Relaxed structures from a DFT study of Ti(N(CH3)2) adsorbed on Si-terminated C54-TiSi2(111)

They can include metastable forms and reference structures, such as a clean host or a free molecule. Learned potentials proposed many of the starting structures, and made any amorphous part.

A slab (C2H6NSi48Ti25), relaxed in rev-vdW-DF2 with the first 30 atoms held:
82
Lattice="11.8869 0 0 -3.2621 11.4608 0 0 0 25" pbc="T T F"
Si 0.07 2.651 6
Si 6.014 2.651 6
Si 2.945 6.471 6
Si 8.889 6.471 6
Si -0.123 10.292 6
Si 5.82 10.292 6
Si 3.042 1.896 6.934
Si 8.986 1.896 6.934
Si -0.026 5.716 6.934
Si 5.917 5.716 6.934
Si 2.849 9.536 6.934
Si 8.792 9.536 6.934
Ti 5.072 0.384 7.256
Ti 11.016 0.384 7.256
Ti 2.004 4.204 7.256
Ti 7.947 4.204 7.256
Ti -1.065 8.024 7.256
Ti 4.879 8.024 7.256
Ti -0.968 3.448 8.19
Ti 4.975 3.448 8.19
Ti 1.907 7.269 8.19
Ti 7.85 7.269 8.19
Ti -1.162 11.089 8.19
Ti 4.782 11.089 8.19
Si 1.062 1.936 8.512
Si 7.005 1.936 8.512
Si 3.937 5.757 8.512
Si 9.88 5.757 8.512
Si 0.868 9.577 8.512
Si 6.812 9.577 8.512
Si 3.989 1.194 9.448
Si 6.899 5.03 9.437
Si 9.941 1.207 9.471
Si 0.932 5.021 9.463
Si -2.144 8.841 9.466
Si 3.809 8.86 9.462
Si 2.913 3.439 9.716
Si 8.876 3.448 9.747
Si -0.148 7.268 9.726
Si 5.797 7.276 9.74
Si 2.729 11.106 9.725
Si 8.678 11.088 9.741
Si -0.045 2.688 10.543
Si 8.752 6.486 10.521
Si 5.711 10.348 10.549
Si 5.903 2.693 10.573
Si 2.814 6.552 10.582
Si -0.253 10.336 10.558
Ti 4.839 5.013 10.925
Ti 2.019 1.196 11.145
Ti -1.064 4.998 11.144
Ti 1.799 8.838 11.15
Ti 7.937 1.196 11.191
Ti 7.744 8.799 11.156
Ti 4.973 0.437 11.903
Ti 10.886 0.445 11.905
Ti 7.739 4.235 11.895
Ti 1.934 4.251 11.916
Ti -1.181 8.077 11.893
Ti 4.747 8.057 11.92
Si 3.651 10.36 12.242
Si 9.752 2.749 12.293
Si 3.985 2.788 12.266
Si 0.802 6.549 12.252
Si -2.304 10.388 12.268
Si 6.626 6.517 12.419
Si 0.212 2.633 12.901
Si 9.02 6.416 12.853
Si 5.979 10.225 12.912
Si 0.029 10.288 12.926
Si 3.125 6.359 12.997
Si 6.245 2.462 13.175
Ti 5.12 4.746 13.555
N 5.904 3.107 14.9
H 4.09 2.035 15.12
H 7.813 4.019 15.055
C 4.917 2.407 15.742
C 7.066 3.533 15.702
H 7.543 2.665 16.193
H 5.383 1.548 16.256
H 4.506 3.087 16.508
H 6.759 4.245 16.487

A slab (C2H6NSi48Ti25), relaxed in rev-vdW-DF2 with the first 30 atoms held:
82
Lattice="11.8869 0 0 -3.2621 11.4608 0 0 0 25" pbc="T T F"
Si 0.07 2.651 6
Si 6.014 2.651 6
Si 2.945 6.471 6
Si 8.889 6.471 6
Si -0.123 10.292 6
Si 5.82 10.292 6
Si 3.042 1.896 6.934
Si 8.986 1.896 6.934
Si -0.026 5.716 6.934
Si 5.917 5.716 6.934
Si 2.849 9.536 6.934
Si 8.792 9.536 6.934
Ti 5.072 0.384 7.256
Ti 11.016 0.384 7.256
Ti 2.004 4.204 7.256
Ti 7.947 4.204 7.256
Ti -1.065 8.024 7.256
Ti 4.879 8.024 7.256
Ti -0.968 3.448 8.19
Ti 4.975 3.448 8.19
Ti 1.907 7.269 8.19
Ti 7.85 7.269 8.19
Ti -1.162 11.089 8.19
Ti 4.782 11.089 8.19
Si 1.062 1.936 8.512
Si 7.005 1.936 8.512
Si 3.937 5.757 8.512
Si 9.88 5.757 8.512
Si 0.868 9.577 8.512
Si 6.812 9.577 8.512
Si -2.107 8.851 9.44
Si 3.989 1.207 9.459
Si 9.947 1.218 9.461
Si 0.927 5.029 9.462
Si 6.86 5.012 9.454
Si 3.803 8.849 9.462
Si 2.922 3.453 9.738
Si 8.867 3.457 9.737
Si 5.774 7.25 9.727
Si -0.133 7.268 9.744
Si 2.724 11.092 9.727
Si 8.664 11.084 9.74
Si -0.046 2.704 10.541
Si 2.825 6.515 10.544
Si 8.774 6.494 10.546
Si -0.256 10.319 10.523
Si 5.695 10.343 10.548
Si 5.884 2.693 10.552
Ti 7.727 8.79 10.924
Ti 1.984 1.163 11.147
Ti 4.883 5.017 11.143
Ti 1.794 8.822 11.131
Ti 7.945 1.186 11.165
Ti -1.075 5.014 11.161
Ti 10.873 0.439 11.913
Ti 4.919 0.455 11.882
Ti 1.86 4.282 11.901
Ti 7.803 4.259 11.906
Ti -1.223 8.101 11.89
Ti 4.772 8.111 11.913
Si 9.757 2.748 12.267
Si 3.802 2.759 12.263
Si 0.731 6.577 12.287
Si 6.722 6.604 12.324
Si 3.587 10.383 12.274
Si -2.403 10.357 12.398
Si 0.201 2.612 12.903
Si 6.133 2.632 12.919
Si 9.053 6.418 12.943
Si 3.078 6.465 12.902
Si -0.005 10.265 12.865
Si 5.889 10.309 12.954
Ti 7.858 8.77 13.648
H 6.627 7.531 15.363
N 8.121 9.022 15.495
H -2.348 10.524 15.818
C 7.203 8.094 16.133
C 8.887 9.852 16.392
H 7.735 7.343 16.746
H 6.461 8.619 16.763
H 8.222 10.466 17.029
H -2.369 9.235 17.061

A slab (C2H6NSi48Ti25), relaxed in rev-vdW-DF2 with the first 30 atoms held:
82
Lattice="11.8869 0 0 -3.2621 11.4608 0 0 0 25" pbc="T T F"
Si 0.07 2.651 6
Si 6.014 2.651 6
Si 2.945 6.471 6
Si 8.889 6.471 6
Si -0.123 10.292 6
Si 5.82 10.292 6
Si 3.042 1.896 6.934
Si 8.986 1.896 6.934
Si -0.026 5.716 6.934
Si 5.917 5.716 6.934
Si 2.849 9.536 6.934
Si 8.792 9.536 6.934
Ti 5.072 0.384 7.256
Ti 11.016 0.384 7.256
Ti 2.004 4.204 7.256
Ti 7.947 4.204 7.256
Ti -1.065 8.024 7.256
Ti 4.879 8.024 7.256
Ti -0.968 3.448 8.19
Ti 4.975 3.448 8.19
Ti 1.907 7.269 8.19
Ti 7.85 7.269 8.19
Ti -1.162 11.089 8.19
Ti 4.782 11.089 8.19
Si 1.062 1.936 8.512
Si 7.005 1.936 8.512
Si 3.937 5.757 8.512
Si 9.88 5.757 8.512
Si 0.868 9.577 8.512
Si 6.812 9.577 8.512
Si 0.961 5.03 9.44
Si 3.996 1.208 9.462
Si 9.929 1.192 9.454
Si 6.871 5.028 9.462
Si 3.796 8.848 9.459
Si -2.134 8.858 9.462
Si 2.935 3.448 9.744
Si 8.843 3.43 9.727
Si -0.154 7.263 9.74
Si 5.793 7.272 9.727
Si 2.728 11.094 9.738
Si 8.673 11.097 9.737
Si -0.044 2.674 10.546
Si 5.894 2.695 10.544
Si 2.812 6.499 10.523
Si 8.763 6.522 10.547
Si -0.239 10.345 10.541
Si 5.691 10.333 10.552
Ti -1.091 4.97 10.924
Ti 7.952 1.197 11.144
Ti 4.863 5.002 11.131
Ti 1.79 8.804 11.147
Ti 1.994 1.194 11.161
Ti 7.751 8.826 11.165
Ti 10.871 0.44 11.906
Ti 4.928 0.462 11.901
Ti 1.846 4.281 11.89
Ti 7.84 4.291 11.913
Ti -1.207 8.079 11.913
Ti 4.726 8.096 11.882
Si 3.8 2.757 12.287
Si 9.79 2.784 12.326
Si 6.655 6.563 12.274
Si -2.324 10.388 12.267
Si 3.609 10.4 12.263
Si 0.668 6.538 12.394
Si 0.234 2.599 12.942
Si 6.147 2.644 12.902
Si 3.064 6.444 12.866
Si 0.007 10.252 12.903
Si 5.94 10.273 12.919
Si 8.957 6.49 12.953
Ti -0.958 4.957 13.648
H 9.741 3.716 15.369
N -0.68 5.237 15.487
H 0.706 6.769 15.793
C 10.308 4.296 16.134
C 0.07 6.091 16.375
H 10.854 3.558 16.751
H 9.557 4.81 16.762
H 0.715 5.494 17.049
H -0.608 6.698 17.006

A slab (C2H6NSi48Ti25), relaxed in rev-vdW-DF2 with the first 30 atoms held:
82
Lattice="11.8869 0 0 -3.2621 11.4608 0 0 0 25" pbc="T T F"
Si 0.07 2.651 6
Si 6.014 2.651 6
Si 2.945 6.471 6
Si 8.889 6.471 6
Si -0.123 10.292 6
Si 5.82 10.292 6
Si 3.042 1.896 6.934
Si 8.986 1.896 6.934
Si -0.026 5.716 6.934
Si 5.917 5.716 6.934
Si 2.849 9.536 6.934
Si 8.792 9.536 6.934
Ti 5.072 0.384 7.256
Ti 11.016 0.384 7.256
Ti 2.004 4.204 7.256
Ti 7.947 4.204 7.256
Ti -1.065 8.024 7.256
Ti 4.879 8.024 7.256
Ti -0.968 3.448 8.19
Ti 4.975 3.448 8.19
Ti 1.907 7.269 8.19
Ti 7.85 7.269 8.19
Ti -1.162 11.089 8.19
Ti 4.782 11.089 8.19
Si 1.062 1.936 8.512
Si 7.005 1.936 8.512
Si 3.937 5.757 8.512
Si 9.88 5.757 8.512
Si 0.868 9.577 8.512
Si 6.812 9.577 8.512
Si 6.905 5.031 9.44
Si 3.986 1.192 9.454
Si 9.939 1.208 9.462
Si 0.927 5.028 9.462
Si -2.148 8.848 9.459
Si 3.81 8.858 9.462
Si 2.899 3.43 9.728
Si 8.879 3.448 9.743
Si -0.151 7.272 9.727
Si 5.789 7.263 9.74
Si 2.729 11.097 9.737
Si 8.671 11.094 9.738
Si -0.05 2.695 10.544
Si 5.899 2.674 10.546
Si 2.819 6.522 10.547
Si 8.756 6.499 10.523
Si 5.704 10.344 10.541
Si -0.253 10.334 10.552
Ti 4.853 4.97 10.925
Ti 2.009 1.197 11.144
Ti -1.081 5.002 11.131
Ti 7.734 8.804 11.146
Ti 7.937 1.194 11.161
Ti 1.808 8.826 11.165
Ti 4.928 0.44 11.906
Ti 10.872 0.462 11.901
Ti 1.896 4.291 11.914
Ti 7.79 4.282 11.89
Ti -1.218 8.096 11.882
Ti 4.736 8.079 11.913
Si 3.846 2.785 12.328
Si 9.743 2.757 12.287
Si 0.712 6.563 12.274
Si -2.335 10.4 12.263
Si 3.619 10.388 12.267
Si 6.612 6.539 12.393
Si 0.203 2.644 12.902
Si 6.177 2.6 12.941
Si 9.008 6.444 12.866
Si -0.004 10.274 12.919
Si 5.95 10.253 12.903
Si 3.014 6.49 12.953
Ti 4.985 4.962 13.649
H 3.871 3.686 15.381
N 5.266 5.273 15.482
H 6.569 6.88 15.77
C 4.416 4.295 16.14
C 5.974 6.172 16.361
H 4.999 3.587 16.757
H 3.644 4.777 16.77
H 6.654 5.615 17.034
H 5.269 6.745 16.993
